Relaxed structures from a DFT study of these cases:
- Pt in place of one Ir atom in the top plane of the Ir(111) surface
- Pt in place of one Ir atom 2.2 Å below the Ir(111) surface
- Pt in place of one Ir atom 4.4 Å below the Ir(111) surface

They can include metastable forms, forms that only their symmetry keeps from distorting, and reference structures, such as a clean host or a free molecule. Many lattices were held, and may come from another functional. Learned potentials proposed many of the starting structures, and made any amorphous part.

A slab (53 Ir and 1 Pt atoms), relaxed in rev-vdW-DF2 with the first 18 atoms held:
54
Lattice="8.1915 0 0 -4.0958 7.0941 0 0 0 24.6" pbc="T T F"
Ir 1.365 0.788 5.5
Ir 4.096 0.788 5.5
Ir 6.826 0.788 5.5
Ir 0 3.153 5.5
Ir 2.731 3.153 5.5
Ir 5.461 3.153 5.5
Ir -1.365 5.518 5.5
Ir 1.365 5.518 5.5
Ir 4.096 5.518 5.5
Ir 0 0 7.73
Ir 2.731 0 7.73
Ir 5.461 0 7.73
Ir -1.365 2.365 7.73
Ir 1.365 2.365 7.73
Ir 4.096 2.365 7.73
Ir -2.73 4.729 7.73
Ir 0 4.729 7.73
Ir 2.73 4.729 7.73
Ir 0 1.576 9.936
Ir 2.73 1.576 9.937
Ir 5.461 1.576 9.937
Ir 1.366 3.941 9.936
Ir 4.096 3.941 9.936
Ir -2.73 6.306 9.936
Ir 0 6.306 9.936
Ir 2.731 6.306 9.94
Ir -1.365 3.941 9.954
Ir 1.364 0.788 12.168
Ir 4.097 0.787 12.168
Ir 6.826 0.789 12.167
Ir 0.002 3.152 12.176
Ir 2.73 3.155 12.168
Ir 5.457 3.151 12.177
Ir -1.366 5.522 12.177
Ir 1.365 5.518 12.167
Ir 4.096 5.518 12.167
Ir 0.005 0.003 14.388
Ir 2.73 0.004 14.379
Ir 5.456 0.003 14.388
Ir -1.365 2.366 14.385
Ir 1.368 2.363 14.379
Ir 4.093 2.363 14.379
Ir -2.73 4.729 14.385
Ir -0.001 4.729 14.385
Ir 2.731 4.724 14.388
Ir -0.028 1.576 16.565
Ir 5.49 1.576 16.566
Ir -1.365 3.941 16.563
Ir 1.352 3.966 16.566
Ir 4.109 3.967 16.566
Ir -2.745 6.282 16.566
Ir 0.015 6.282 16.565
Ir 2.73 6.306 16.566
Pt 2.731 1.577 16.667

A slab (53 Ir and 1 Pt atoms), relaxed in rev-vdW-DF2 with the first 18 atoms held:
54
Lattice="8.1915 0 0 -4.0958 7.0941 0 0 0 24.6" pbc="T T F"
Ir 1.365 0.788 5.5
Ir 4.096 0.788 5.5
Ir 6.826 0.788 5.5
Ir 0 3.153 5.5
Ir 2.731 3.153 5.5
Ir 5.461 3.153 5.5
Ir -1.365 5.518 5.5
Ir 1.365 5.518 5.5
Ir 4.096 5.518 5.5
Ir 0 0 7.73
Ir 2.731 0 7.73
Ir 5.461 0 7.73
Ir -1.365 2.365 7.73
Ir 1.365 2.365 7.73
Ir 4.096 2.365 7.73
Ir -2.73 4.729 7.73
Ir 0 4.729 7.73
Ir 2.73 4.729 7.73
Ir -0.006 1.573 9.939
Ir 2.736 1.573 9.939
Ir 5.461 1.579 9.94
Ir -1.364 3.94 9.939
Ir 1.365 3.948 9.939
Ir 4.094 3.94 9.939
Ir -2.731 6.307 9.939
Ir -0.003 6.304 9.939
Ir 2.733 6.304 9.939
Ir 1.365 0.785 12.172
Ir 4.081 0.796 12.158
Ir 6.841 0.796 12.158
Ir 5.461 3.148 12.173
Ir -0.003 3.155 12.172
Ir 2.733 3.154 12.172
Ir -1.362 5.52 12.173
Ir 1.366 5.501 12.158
Ir 4.092 5.519 12.172
Pt 5.461 0 14.386
Ir -1.356 2.382 14.391
Ir 1.365 2.365 14.395
Ir 4.086 2.382 14.392
Ir -2.731 4.729 14.404
Ir -0.01 4.714 14.391
Ir 2.741 4.713 14.392
Ir -4.077 7.093 14.391
Ir -1.385 7.093 14.392
Ir -0.037 1.555 16.573
Ir 2.766 1.555 16.574
Ir 5.461 1.629 16.592
Ir -1.328 3.92 16.584
Ir 4.058 3.919 16.584
Ir 1.365 3.984 16.574
Ir -2.731 6.348 16.584
Ir -0.046 6.279 16.592
Ir 2.776 6.279 16.592

A slab (53 Ir and 1 Pt atoms), relaxed in rev-vdW-DF2 with the first 18 atoms held:
54
Lattice="8.1915 0 0 -4.0958 7.0941 0 0 0 24.6" pbc="T T F"
Ir 1.365 0.788 5.5
Ir 4.096 0.788 5.5
Ir 6.826 0.788 5.5
Ir 0 3.153 5.5
Ir 2.731 3.153 5.5
Ir 5.461 3.153 5.5
Ir -1.365 5.518 5.5
Ir 1.365 5.518 5.5
Ir 4.096 5.518 5.5
Ir 0 0 7.73
Ir 2.731 0 7.73
Ir 5.461 0 7.73
Ir -1.365 2.365 7.73
Ir 1.365 2.365 7.73
Ir 4.096 2.365 7.73
Ir -2.73 4.729 7.73
Ir 0 4.729 7.73
Ir 2.73 4.729 7.73
Ir 0.001 1.577 9.937
Ir 2.731 1.573 9.94
Ir 5.46 1.577 9.937
Ir -1.365 3.931 9.925
Ir 1.362 3.943 9.94
Ir 4.099 3.943 9.94
Ir -2.739 6.311 9.925
Ir 0.009 6.311 9.925
Ir 2.73 6.305 9.937
Ir 1.355 0.806 12.172
Ir 4.106 0.806 12.173
Ir 6.826 0.789 12.175
Ir 0.01 3.135 12.172
Ir 5.451 3.136 12.172
Ir 2.731 3.153 12.172
Pt -1.365 5.518 12.17
Ir 1.386 5.518 12.173
Ir 4.075 5.518 12.173
Ir 2.731 0.008 14.412
Ir -1.365 2.368 14.392
Ir 1.366 2.365 14.393
Ir 4.096 2.365 14.394
Ir 0.007 4.726 14.412
Ir 2.73 4.73 14.394
Ir 5.454 4.726 14.412
Ir -4.093 7.093 14.392
Ir 1.363 7.093 14.392
Ir -0.002 1.576 16.575
Ir 2.731 1.582 16.576
Ir 5.464 1.576 16.575
Ir -1.365 3.939 16.579
Ir 1.37 3.939 16.576
Ir 4.092 3.939 16.576
Ir -2.733 6.308 16.579
Ir 0.003 6.308 16.579
Ir 2.731 6.309 16.575
